Relaxed structures from a DFT study of Si on In's site next to interstitial H in In2O3 (Ia-3)

They can include metastable forms and reference structures, such as a clean host or a free molecule. Learned potentials proposed many of the starting structures, and made any amorphous part.

A periodic cell (HIn63O96Si, charge +2), relaxed in HSE06:
161
Lattice="-10.1395 0 10.1395 -10.1395 0 -10.1395 0 -10.1395 -10.1395" pbc="T T T"
O -8.939 -9.014 -16.755
O -11.733 -8.969 -16.333
In -10.14 -7.597 -15.526
In -7.604 -9.803 -15.208
O -13.652 -8.939 -14.079
O -9.043 -8.579 -14.001
O -11.266 -6.622 -14.014
O -6.29 -9.018 -13.678
In -14.871 -10.137 -12.668
In -4.752 -10.096 -12.699
In -12.676 -7.596 -12.663
In -7.615 -7.595 -12.683
In -10.484 -5.061 -12.673
O -11.325 -9.019 -11.706
O -8.963 -6.186 -11.701
O -4.111 -8.496 -11.504
O -14.091 -8.575 -11.333
O -6.222 -6.596 -11.35
O -11.712 -6.238 -11.254
O -11.263 -3.467 -11.33
O -8.545 -8.944 -11.233
In -10.136 -7.601 -10.479
Si -2.524 -10.096 -10.135
In -12.672 -9.801 -10.14
In -7.605 -5.412 -10.142
In -12.674 -4.704 -10.141
In -5.035 -7.598 -9.899
In -15.208 -7.604 -9.805
In -10.111 -2.54 -9.809
O -11.75 -0.979 -9.144
O -3.433 -9.248 -8.999
O -6.465 -8.964 -9.031
O -16.798 -8.941 -9.043
O -11.258 -8.572 -8.951
O -3.492 -6.343 -9.026
O -13.642 -6.241 -9.032
O -8.572 -3.886 -9.019
O -9.005 -6.648 -8.934
O -14.085 -3.475 -8.948
O -14.022 -9.022 -8.576
O -0.735 -8.331 -8.649
O -16.398 -6.179 -8.588
O -6.236 -6.208 -8.595
O -11.329 -3.862 -8.576
O -8.98 -1.142 -8.567
In -10.472 -10.133 -7.61
In -17.702 -7.586 -7.588
In -12.673 -7.598 -7.616
In -7.564 -7.6 -7.602
In -2.549 -7.636 -7.601
In -14.869 -5.065 -7.607
In -9.791 -5.065 -7.601
In -4.732 -5.087 -7.6
In -7.59 -2.551 -7.596
In -12.703 -2.521 -7.604
In -10.448 -0.058 -7.52
O -14.008 -1.063 -6.673
O -8.911 -9.021 -6.638
O -11.332 -6.163 -6.635
O -1.191 -6.205 -6.643
O -16.41 -3.957 -6.642
O -6.259 -3.966 -6.629
O -16.313 -8.578 -6.281
O -6.131 -8.602 -6.294
O -3.947 -6.677 -6.284
O -14.093 -6.626 -6.281
O -9.026 -3.501 -6.263
O -11.279 -1.589 -6.289
O -11.687 -8.936 -6.206
O -18.718 -6.264 -6.192
O -8.568 -6.274 -6.179
O -13.654 -3.851 -6.189
O -3.507 -3.89 -6.177
O -6.632 -1.2 -6.183
In -10.142 -7.606 -5.413
In -15.223 -2.539 -5.411
In -5.062 -2.535 -5.395
In -7.609 -9.809 -5.074
In -12.684 -5.411 -5.081
In -2.528 -5.411 -5.069
In -17.751 -4.725 -5.07
In -7.602 -4.731 -5.071
In -12.687 -0.342 -5.044
In -15.223 -7.587 -4.746
In -5.07 -7.61 -4.72
In -10.137 -2.55 -4.721
O -13.632 -8.925 -3.992
O -16.79 -6.263 -3.968
O -6.632 -6.271 -3.962
O -11.704 -3.891 -3.962
O -1.564 -3.848 -3.95
O -8.577 -1.201 -3.954
O -16.33 -3.5 -3.877
O -6.178 -3.502 -3.873
O -14.097 -1.567 -3.889
O -9.076 -8.598 -3.846
O -11.289 -6.687 -3.842
O -3.945 -1.541 -3.811
O -6.287 -9.029 -3.515
O -3.875 -6.167 -3.504
O -14.04 -6.146 -3.536
O -8.941 -3.968 -3.504
O -19.087 -3.949 -3.5
O -11.333 -1.132 -3.513
In -7.617 -7.604 -2.558
In -10.489 -5.083 -2.558
In -12.784 -7.576 -2.522
In -15.57 -5.056 -2.542
In -5.41 -5.062 -2.536
In -12.679 -2.552 -2.534
In -17.729 -2.536 -2.537
In -7.6 -2.539 -2.541
In -2.517 -2.508 -2.532
In -9.795 -0.005 -2.528
O -8.958 -6.197 -1.575
O -14.007 -3.976 -1.555
O -3.88 -3.864 -1.563
O -16.409 -1.095 -1.558
O -6.207 -1.133 -1.561
O -6.201 -6.646 -1.206
O -11.252 -3.546 -1.195
O -19.141 -1.574 -1.183
O -9.005 -1.568 -1.197
O -8.684 -8.96 -1.135
O -11.718 -6.336 -1.121
O -16.774 -3.856 -1.108
O -6.635 -3.884 -1.118
O -13.642 -1.206 -1.119
O -11.602 -9.288 -1.015
O -3.401 -1.027 -0.924
In -10.158 -7.602 -0.41
In -15.206 -2.54 -0.335
In -5.09 -2.537 -0.33
In -7.606 -5.413 -0.005
In -12.673 -4.744 0.008
In -17.747 -0.344 0.008
In -7.584 -0.341 -0.005
In -10.139 -2.536 0.333
O -8.582 -3.877 1.11
O -11.702 -1.204 1.121
O -9.024 -6.636 1.197
O -14.094 -3.54 1.201
O -16.332 -1.567 1.199
O -6.199 -1.581 1.195
O -11.342 -3.965 1.565
O -8.933 -1.101 1.557
H -10.198 -7.748 1.883
In -9.796 -5.047 2.547
In -12.672 -2.543 2.543
In -7.62 -2.542 2.536
In -15.549 -0.006 2.533
In -5.412 -0.048 2.515
O -14.015 -1.128 3.526
O -9.03 -3.499 3.878
O -11.256 -1.557 3.896
O -6.634 -1.206 3.952
In -12.671 -0.319 5.057
In -10.136 -2.531 5.415
O -8.581 -1.201 6.191
O -11.348 -1.05 6.68
In -9.799 -0.051 7.634

A periodic cell (HIn63O96Si, charge +2), relaxed in DD-r2SCAN (23.2% exact exchange):
161
Lattice="-10.079 0 10.079 -10.079 0 -10.079 0 -10.079 -10.079" pbc="T T T"
O -8.886 -8.96 -16.659
O -11.663 -8.915 -16.231
In -10.081 -7.552 -15.433
In -7.561 -9.744 -15.118
O -13.571 -8.883 -13.999
O -8.993 -8.528 -13.916
O -11.197 -6.581 -13.929
O -6.257 -8.966 -13.594
In -14.784 -10.077 -12.592
In -4.728 -10.039 -12.625
In -12.602 -7.55 -12.588
In -7.572 -7.549 -12.608
In -10.423 -5.029 -12.597
O -11.262 -8.967 -11.636
O -8.909 -6.144 -11.633
O -4.087 -8.45 -11.432
O -14.012 -8.523 -11.267
O -6.183 -6.556 -11.285
O -11.197 -3.445 -11.264
O -8.496 -8.887 -11.164
O -11.644 -6.203 -11.184
In -10.078 -7.555 -10.417
Si -2.514 -10.042 -10.074
In -12.598 -9.743 -10.079
In -7.561 -5.378 -10.082
In -12.6 -4.677 -10.08
In -5.009 -7.55 -9.84
In -10.053 -2.524 -9.751
In -15.118 -7.557 -9.746
O -11.682 -0.979 -9.089
O -16.7 -8.883 -8.99
O -6.433 -8.907 -8.981
O -3.472 -6.308 -8.974
O -13.562 -6.206 -8.98
O -8.522 -3.86 -8.968
O -3.421 -9.202 -8.94
O -11.189 -8.519 -8.895
O -8.956 -6.608 -8.879
O -14.004 -3.453 -8.892
O -0.74 -8.29 -8.6
O -13.938 -8.97 -8.524
O -6.203 -6.167 -8.544
O -16.303 -6.137 -8.536
O -11.264 -3.843 -8.524
O -8.925 -1.131 -8.516
In -10.41 -10.072 -7.565
In -12.599 -7.552 -7.569
In -7.521 -7.556 -7.559
In -2.542 -7.595 -7.554
In -4.705 -5.056 -7.555
In -14.782 -5.033 -7.561
In -9.736 -5.036 -7.557
In -12.627 -2.507 -7.558
In -7.547 -2.536 -7.552
In -17.598 -7.538 -7.542
In -10.385 -0.06 -7.473
O -8.858 -8.97 -6.598
O -1.189 -6.17 -6.608
O -11.269 -6.124 -6.594
O -16.316 -3.934 -6.602
O -6.225 -3.946 -6.59
O -13.92 -1.053 -6.632
O -6.091 -8.549 -6.261
O -11.62 -8.881 -6.165
O -16.215 -8.526 -6.244
O -14.014 -6.586 -6.244
O -3.929 -6.637 -6.247
O -18.609 -6.226 -6.152
O -8.976 -3.481 -6.228
O -11.21 -1.583 -6.25
O -8.518 -6.239 -6.141
O -3.487 -3.865 -6.139
O -13.573 -3.826 -6.148
O -6.595 -1.194 -6.144
In -10.083 -7.56 -5.379
In -15.133 -2.521 -5.379
In -5.034 -2.52 -5.363
In -7.564 -9.75 -5.044
In -12.611 -5.379 -5.048
In -2.514 -5.378 -5.04
In -17.647 -4.694 -5.039
In -7.558 -4.703 -5.041
In -12.611 -0.341 -5.011
In -5.042 -7.564 -4.692
In -15.133 -7.542 -4.716
In -10.078 -2.536 -4.692
O -13.553 -8.871 -3.968
O -16.691 -6.226 -3.948
O -6.595 -6.236 -3.94
O -11.637 -3.866 -3.939
O -1.558 -3.822 -3.93
O -16.232 -3.477 -3.852
O -14.017 -1.558 -3.861
O -8.527 -1.196 -3.934
O -9.027 -8.545 -3.819
O -11.22 -6.649 -3.815
O -6.141 -3.482 -3.848
O -3.928 -1.534 -3.79
O -6.253 -8.978 -3.493
O -13.954 -6.111 -3.511
O -3.851 -6.127 -3.483
O -18.974 -3.926 -3.478
O -8.887 -3.947 -3.482
O -11.269 -1.123 -3.489
In -7.572 -7.56 -2.54
In -12.704 -7.537 -2.504
In -10.428 -5.053 -2.542
In -15.478 -5.025 -2.527
In -5.379 -5.032 -2.52
In -17.626 -2.518 -2.522
In -12.605 -2.537 -2.517
In -7.557 -2.524 -2.525
In -2.506 -2.493 -2.518
In -9.738 -0.005 -2.512
O -8.904 -6.156 -1.565
O -3.857 -3.846 -1.554
O -6.176 -1.124 -1.552
O -13.924 -3.955 -1.546
O -16.316 -1.085 -1.549
O -6.163 -6.606 -1.2
O -11.183 -3.524 -1.189
O -19.035 -1.563 -1.179
O -8.956 -1.558 -1.191
O -8.632 -8.904 -1.122
O -11.65 -6.3 -1.11
O -6.598 -3.858 -1.108
O -16.677 -3.83 -1.099
O -13.562 -1.2 -1.108
O -11.536 -9.235 -1.011
O -3.385 -1.028 -0.92
In -10.097 -7.554 -0.402
In -15.117 -2.524 -0.333
In -5.062 -2.523 -0.328
In -7.562 -5.378 -0.004
In -12.599 -4.717 0.008
In -17.644 -0.339 0.007
In -7.54 -0.336 -0.004
In -10.08 -2.52 0.331
O -8.531 -3.85 1.102
O -11.634 -1.198 1.112
O -8.975 -6.595 1.191
O -14.014 -3.518 1.195
O -16.234 -1.557 1.193
O -6.158 -1.569 1.19
O -8.879 -1.09 1.548
O -11.278 -3.944 1.556
H -10.152 -7.712 1.881
In -9.74 -5.015 2.533
In -12.599 -2.527 2.527
In -7.575 -2.523 2.522
In -15.458 -0.005 2.518
In -5.371 -0.042 2.495
O -13.932 -1.118 3.503
O -8.98 -3.475 3.853
O -11.189 -1.547 3.869
O -6.593 -1.196 3.929
In -12.599 -0.318 5.025
In -10.078 -2.513 5.383
O -8.534 -1.192 6.153
O -11.288 -1.04 6.64
In -9.749 -0.044 7.592

A periodic cell (HIn63O96Si, charge +2), relaxed in r2SCAN:
161
Lattice="-10.1569 0 10.1569 -10.1569 0 -10.1569 0 -10.1569 -10.1569" pbc="T T T"
O -8.956 -9.028 -16.788
O -11.755 -8.985 -16.358
In -10.159 -7.61 -15.553
In -7.62 -9.818 -15.235
O -13.675 -8.954 -14.105
O -9.061 -8.593 -14.025
O -11.285 -6.634 -14.037
O -6.304 -9.033 -13.698
In -14.898 -10.155 -12.689
In -4.763 -10.117 -12.723
In -12.699 -7.609 -12.685
In -7.631 -7.607 -12.705
In -10.504 -5.068 -12.695
O -11.348 -9.035 -11.728
O -8.98 -6.194 -11.724
O -4.119 -8.516 -11.52
O -14.119 -8.587 -11.353
O -6.233 -6.608 -11.371
O -11.285 -3.471 -11.35
O -8.562 -8.957 -11.252
O -11.735 -6.25 -11.272
In -10.156 -7.613 -10.498
Si -2.535 -10.119 -10.153
In -12.695 -9.818 -10.157
In -7.62 -5.42 -10.16
In -12.697 -4.713 -10.158
In -5.046 -7.609 -9.915
In -15.235 -7.616 -9.82
In -10.133 -2.543 -9.825
O -11.774 -0.983 -9.161
O -16.83 -8.953 -9.058
O -6.485 -8.975 -9.051
O -3.45 -9.273 -9.014
O -11.277 -8.584 -8.965
O -3.497 -6.355 -9.041
O -13.665 -6.253 -9.048
O -8.588 -3.89 -9.036
O -14.111 -3.479 -8.963
O -9.024 -6.66 -8.949
O -0.744 -8.352 -8.666
O -14.047 -9.039 -8.588
O -16.427 -6.187 -8.601
O -6.249 -6.216 -8.611
O -11.35 -3.872 -8.589
O -8.996 -1.141 -8.58
In -10.491 -10.15 -7.623
In -2.562 -7.656 -7.613
In -17.734 -7.596 -7.6
In -12.696 -7.61 -7.628
In -7.579 -7.615 -7.617
In -14.895 -5.072 -7.619
In -9.81 -5.074 -7.615
In -4.741 -5.096 -7.613
In -7.606 -2.555 -7.61
In -12.725 -2.525 -7.618
In -10.467 -0.06 -7.531
O -1.198 -6.219 -6.659
O -16.44 -3.963 -6.655
O -14.029 -1.064 -6.683
O -8.928 -9.037 -6.65
O -11.354 -6.173 -6.646
O -6.272 -3.975 -6.642
O -16.341 -8.591 -6.291
O -6.14 -8.615 -6.307
O -3.958 -6.69 -6.294
O -14.12 -6.639 -6.29
O -9.044 -3.507 -6.275
O -11.299 -1.596 -6.297
O -11.711 -8.951 -6.214
O -18.752 -6.273 -6.2
O -8.582 -6.286 -6.19
O -13.676 -3.857 -6.198
O -3.513 -3.896 -6.188
O -6.647 -1.202 -6.193
In -10.16 -7.619 -5.422
In -15.249 -2.541 -5.422
In -5.073 -2.54 -5.406
In -7.623 -9.826 -5.083
In -12.709 -5.422 -5.087
In -2.533 -5.42 -5.079
In -17.783 -4.73 -5.078
In -7.617 -4.739 -5.08
In -12.709 -0.344 -5.049
In -15.251 -7.6 -4.751
In -5.081 -7.623 -4.728
In -10.156 -2.555 -4.728
O -13.657 -8.943 -3.997
O -16.822 -6.273 -3.976
O -6.648 -6.283 -3.969
O -11.728 -3.898 -3.969
O -1.572 -3.854 -3.958
O -8.592 -1.203 -3.963
O -9.095 -8.611 -3.85
O -16.358 -3.502 -3.884
O -6.19 -3.508 -3.879
O -14.124 -1.572 -3.892
O -11.308 -6.702 -3.847
O -3.957 -1.548 -3.821
O -6.3 -9.046 -3.519
O -14.063 -6.16 -3.536
O -3.883 -6.176 -3.509
O -19.121 -3.955 -3.504
O -8.957 -3.976 -3.508
O -11.354 -1.133 -3.515
In -7.632 -7.619 -2.56
In -10.509 -5.093 -2.562
In -12.8 -7.599 -2.522
In -15.598 -5.064 -2.547
In -5.422 -5.071 -2.54
In -12.702 -2.557 -2.537
In -17.763 -2.537 -2.542
In -7.615 -2.543 -2.545
In -2.526 -2.512 -2.536
In -9.813 -0.005 -2.531
O -8.974 -6.205 -1.578
O -14.033 -3.984 -1.559
O -3.888 -3.875 -1.568
O -16.441 -1.095 -1.561
O -6.223 -1.133 -1.566
O -6.212 -6.658 -1.208
O -11.271 -3.55 -1.197
O -19.181 -1.575 -1.187
O -9.023 -1.572 -1.199
O -8.697 -8.973 -1.131
O -11.741 -6.346 -1.12
O -16.807 -3.861 -1.11
O -6.649 -3.889 -1.118
O -13.666 -1.208 -1.119
O -11.627 -9.306 -1.018
O -3.411 -1.032 -0.928
In -10.176 -7.612 -0.406
In -15.235 -2.544 -0.336
In -5.1 -2.541 -0.331
In -7.62 -5.42 -0.004
In -12.696 -4.753 0.009
In -17.781 -0.343 0.008
In -7.598 -0.339 -0.005
In -10.158 -2.54 0.335
O -8.595 -3.88 1.113
O -11.725 -1.206 1.122
O -9.041 -6.646 1.198
O -14.121 -3.544 1.203
O -16.362 -1.571 1.201
O -6.206 -1.582 1.197
O -11.363 -3.973 1.569
O -8.949 -1.1 1.561
H -10.228 -7.768 1.897
In -12.696 -2.547 2.546
In -7.633 -2.541 2.542
In -15.578 -0.005 2.537
In -5.41 -0.041 2.512
In -9.815 -5.054 2.553
O -14.041 -1.129 3.529
O -9.048 -3.501 3.885
O -11.277 -1.561 3.9
O -6.644 -1.204 3.956
In -12.696 -0.322 5.064
In -10.156 -2.532 5.427
O -8.599 -1.2 6.203
O -11.374 -1.051 6.691
In -9.827 -0.044 7.652
